Relaxed structures from a DFT study of these cases:
- the reaction Zr(CH3COO)3* + CH3COOH(g) → Zr(CH3COO)4* + H* (on O) at a top Zr atom (originally bonded to 6 O) on bare monoclinic ZrO2(-111)
- the reaction Zr(CH3COO)4* + 4 H* (on O) → Zr vacancy holding 4 H + Zr(CH3COO)4(g) at a top Zr atom (originally bonded to 6 O) on bare monoclinic ZrO2(-111)
- the reaction Zr* + 4 CH3COOH(g) → Zr vacancy holding 4 H + Zr(CH3COO)4(g) at a top Zr atom (originally bonded to 6 O) on bare monoclinic ZrO2(-111)
- the etch reaction ZrO2(s) + 4 CH3COOH(g) → Zr(CH3COO)4(g) + 2 H2O(g) of bulk ZrO2 (P21/c)
- a top Zr atom (originally bonded to 6 O) carrying 3 CH3COO (the surface has 3 H on its O atoms) on bare monoclinic ZrO2(-111)
- a top Zr atom (originally bonded to 6 O) carrying 4 CH3COO (the surface has 4 H on its O atoms) on bare monoclinic ZrO2(-111)

They can include metastable forms and reference structures, such as a clean host or a free molecule. Learned potentials proposed many of the starting structures, and made any amorphous part.

A slab (8 C, 16 H, 80 O and 36 Zr atoms), relaxed in r2SCAN+rVV10 with the first 36 atoms held:
140
Lattice="11.9703 0 0 -4.9808 11.1149 0 0 0 27.5" pbc="T T F"
O 8.003 3.232 6
O 2.352 6.937 6
O -3.298 10.642 6
O 10.682 0.442 6.446
O 5.031 4.147 6.446
O -0.619 7.852 6.446
O 4.436 0.532 6.537
O -1.214 4.237 6.537
O 5.106 7.942 6.537
O 8.232 0.659 6.926
Zr 9.528 2.347 6.899
O 2.582 4.364 6.926
Zr 3.877 6.052 6.899
O -3.069 8.069 6.926
Zr -1.773 9.757 6.899
O 1.8 2.027 7.142
O 8.12 5.732 7.142
O 2.47 9.437 7.142
Zr 3.832 2.599 7.155
Zr -1.819 6.304 7.155
Zr 4.501 10.009 7.155
Zr 6.307 0.128 7.431
Zr 0.589 0.353 7.428
Zr 0.657 3.833 7.431
Zr 6.909 4.058 7.428
Zr 6.976 7.538 7.431
Zr 1.258 7.763 7.428
O 5.876 2.143 7.948
O 0.226 5.848 7.948
O 6.546 9.553 7.948
O -0.562 2.257 8.149
O 5.758 5.962 8.149
O 0.108 9.667 8.149
O 8.593 3.098 8.498
O 2.943 6.803 8.498
O -2.708 10.508 8.498
O 3.778 2.987 9.126
O -1.891 6.644 9.128
O 4.437 10.378 9.146
O 6.704 0.189 9.52
O 1.054 3.903 9.532
O 7.363 7.636 9.508
O 6.571 4.025 9.743
O 0.922 7.715 9.73
O 0.259 0.328 9.764
Zr 5.543 2.071 10.063
Zr -0.095 5.765 10.056
Zr 6.183 9.499 10.06
O 4.254 0.457 10.163
O 4.901 7.888 10.181
O -1.386 4.167 10.254
Zr 6.05 6.021 10.268
Zr 0.407 9.702 10.269
Zr -0.287 2.324 10.382
Zr 8.618 3.582 10.498
Zr 2.955 7.3 10.519
O -1.572 9.15 10.547
Zr -2.67 11.003 10.472
O 9.742 1.725 10.589
O 4.125 5.438 10.635
Zr -2.818 7.56 10.749
Zr 8.464 0.121 10.806
Zr 2.855 3.849 10.772
O 1.808 1.898 11.111
O 8.103 5.622 11.074
O 2.442 9.286 11.11
O 7.314 1.972 11.276
O 1.654 5.675 11.312
O -4.019 9.393 11.306
O 4.493 2.819 11.628
O -1.087 6.696 11.59
O 5.223 10.34 11.694
O 6.132 6.679 12.284
O 0.368 10.155 12.308
O -0.222 2.714 12.476
O 8.915 3.683 12.619
O -2.369 11.004 12.616
O 3.246 7.297 12.657
O 8.036 0.048 12.922
O 2.599 3.815 12.942
O -3.086 7.546 12.923
Zr 1.533 1.773 13.203
O 6.421 3.966 13.226
Zr 7.759 5.484 13.197
Zr 7.702 2.122 13.393
Zr 2.068 9.24 13.365
Zr -3.707 9.522 13.358
Zr 1.93 5.753 13.468
O -0.041 5.128 13.563
O 0.281 0.24 13.696
Zr 4.561 3.235 13.748
Zr -1.132 6.849 13.654
O 0.86 7.533 13.68
O 9.701 1.662 13.82
Zr 5.075 7.42 13.797
Zr 5.15 10.785 13.771
O 5.769 1.547 13.865
O 6.438 8.989 13.942
Zr -0.492 11.03 13.882
Zr -1.374 3.549 14.174
O 9.521 5.393 14.216
O 3.279 1.646 14.345
O 3.935 9.133 14.309
O 3.916 5.756 14.482
O -1.904 9.393 14.614
O 6.654 6.38 14.816
O 0.957 10.064 14.81
O 0.776 2.919 14.947
O 8.049 3.142 15.25
H 4.096 5.236 15.303
H -1.726 8.936 15.45
O 1.794 4.817 15.519
H 6.835 5.87 15.638
O 4.72 3.731 15.733
C 1.375 3.683 15.806
O -1.043 6.959 15.835
O 10.351 0.028 15.881
O 10.545 2.26 16.175
O -1.004 4.745 16.208
C 7.602 3.547 16.409
H 4.574 3.175 16.498
C 10.468 1.085 16.586
C -1.147 5.925 16.59
H 6.681 1.64 16.794
O 7.572 4.724 16.753
H 2.038 2.164 17.108
C 1.547 3.136 17.18
C 7.178 2.443 17.341
H 0.548 2.976 17.59
H 8.078 2.022 17.795
H 2.118 3.818 17.804
C -1.497 6.169 18.028
C 10.546 0.849 18.077
H 6.544 2.837 18.133
H -2.585 6.086 18.103
H 11.51 0.386 18.3
H -1.19 7.162 18.35
H 9.777 0.139 18.381
H 10.456 1.78 18.631
H -1.062 5.399 18.662

A molecule (8 C, 12 H, 8 O and 1 Zr atoms), relaxed in r2SCAN+rVV10:
29
pbc="F F F"
Zr 0.008 0.007 -0.005
O 1.488 -1.183 -1.14
C 0.747 -1.18 -2.167
C 1.152 -1.87 -3.423
O -0.376 -0.572 -2.099
H 1.056 -1.181 -4.261
H 0.463 -2.696 -3.606
H 2.168 -2.246 -3.347
O -2.136 -0.458 0.253
C -1.866 -1.623 0.673
C -2.946 -2.55 1.113
O -0.639 -1.973 0.735
H -3.127 -2.375 2.176
H -3.867 -2.342 0.575
H -2.634 -3.585 0.988
O 1.619 -0.245 1.489
C 0.957 0.399 2.357
C 1.481 0.61 3.735
O -0.191 0.853 2.024
H 2.538 0.368 3.786
H 1.296 1.637 4.046
H 0.928 -0.04 4.415
O -0.933 1.91 -0.621
C 0.198 2.423 -0.874
C 0.316 3.803 -1.42
O 1.241 1.713 -0.671
H 1.203 4.291 -1.02
H -0.583 4.377 -1.21
H 0.439 3.729 -2.503
